Relaxed structures: Fm-3m TaC(100) on Pm-3m ZrRu(110)

3 cells of TaC(100) on 2 of ZrRu(110), with [011] along [001]; the film is strained by +3.3% and −2.6% in the plane and +0.1% along its normal. The learned potential PET-MAD placed the film on the substrate, for up to three pairs of terminations. DFT then relaxed up to 6 Å on each side of the interface, with the rest of the substrate held and the rest of the film rigid, and the same atoms of each slab alone.

The interface (18 C, 10 Ru, 18 Ta and 10 Zr atoms), relaxed in r2SCAN+rVV10:
56
Lattice="3.2541 0 0 0 9.204 0 0 0 35.84" pbc="T T F"
Zr 0.007 0 6.5
Zr 0.007 4.602 6.5
Ru 1.634 2.298 6.748
Ru 1.634 6.9 6.748
Zr 0.006 2.301 8.816
Ru 1.627 4.6 8.835
Zr 0.006 6.904 8.816
Ru 1.627 9.202 8.835
Zr 0 0 11.155
Ru 1.627 2.301 11.155
Zr 0 4.602 11.155
Ru 1.627 6.903 11.155
Zr 3.254 2.301 13.383
Ru 1.627 4.635 13.434
Ru 1.627 9.17 13.434
Zr 0 6.903 13.482
Ru 1.626 2.301 15.427
Ru 1.624 6.903 15.83
Zr 3.253 0.12 15.901
Zr 3.253 4.481 15.901
C 0 6.902 17.498
Ta 1.627 2.3 18.097
C 3.254 0.711 18.176
C 3.254 3.89 18.176
Ta 1.627 5.419 18.355
Ta 1.626 8.385 18.355
C 1.627 2.3 20.345
Ta 0 0.733 20.411
Ta 0 3.867 20.411
C 1.627 5.368 20.463
Ta 3.254 6.902 20.52
C 1.627 8.436 20.463
Ta 1.627 2.3 22.623
Ta 1.627 5.334 22.62
Ta 1.627 8.471 22.62
C 3.254 0.78 22.66
C 3.254 3.82 22.66
C 3.254 6.902 22.661
Ta 3.254 0.766 24.872
C 1.627 2.3 24.872
Ta 3.254 3.834 24.872
C 1.627 5.368 24.872
Ta 3.254 6.902 24.872
C 1.627 8.436 24.872
Ta 1.627 2.3 27.041
Ta 1.627 5.368 27.041
Ta 1.627 8.436 27.041
C 0 0.766 27.119
C 0 3.834 27.119
C 0 6.902 27.119
Ta 0.002 0.77 29.175
Ta 0.002 3.838 29.175
Ta 0.002 6.906 29.175
C 1.629 2.303 29.392
C 1.629 5.371 29.392
C 1.629 8.439 29.392

The strained slab of Fm-3m TaC(100) alone (18 C and 18 Ta atoms), relaxed in r2SCAN+rVV10:
36
Lattice="3.2541 0 0 0 9.204 0 0 0 25.6" pbc="T T F"
C 3.253 0.758 7.183
C 3.253 3.826 7.183
C 3.253 6.894 7.183
Ta 1.626 2.292 7.385
Ta 1.626 5.36 7.385
Ta 1.626 8.428 7.385
C 1.626 2.292 9.446
C 1.626 5.36 9.446
C 1.626 8.428 9.446
Ta 3.253 0.758 9.524
Ta 3.253 3.826 9.524
Ta 3.253 6.894 9.524
C 3.253 0.76 11.713
Ta 1.626 2.294 11.657
C 3.253 3.828 11.713
Ta 1.626 5.362 11.657
C 3.253 6.896 11.713
Ta 1.626 8.43 11.657
Ta 3.253 0.758 13.908
C 1.626 2.292 13.908
Ta 3.253 3.826 13.908
C 1.626 5.36 13.908
Ta 3.253 6.894 13.908
C 1.626 8.428 13.908
Ta 1.626 2.292 16.077
Ta 1.626 5.36 16.077
Ta 1.626 8.428 16.077
C 0 0.758 16.155
C 0 3.826 16.155
C 0 6.894 16.155
Ta 0.002 0.762 18.211
Ta 0.002 3.83 18.211
Ta 0.002 6.898 18.211
C 1.628 2.295 18.428
C 1.628 5.363 18.428
C 1.628 8.431 18.428
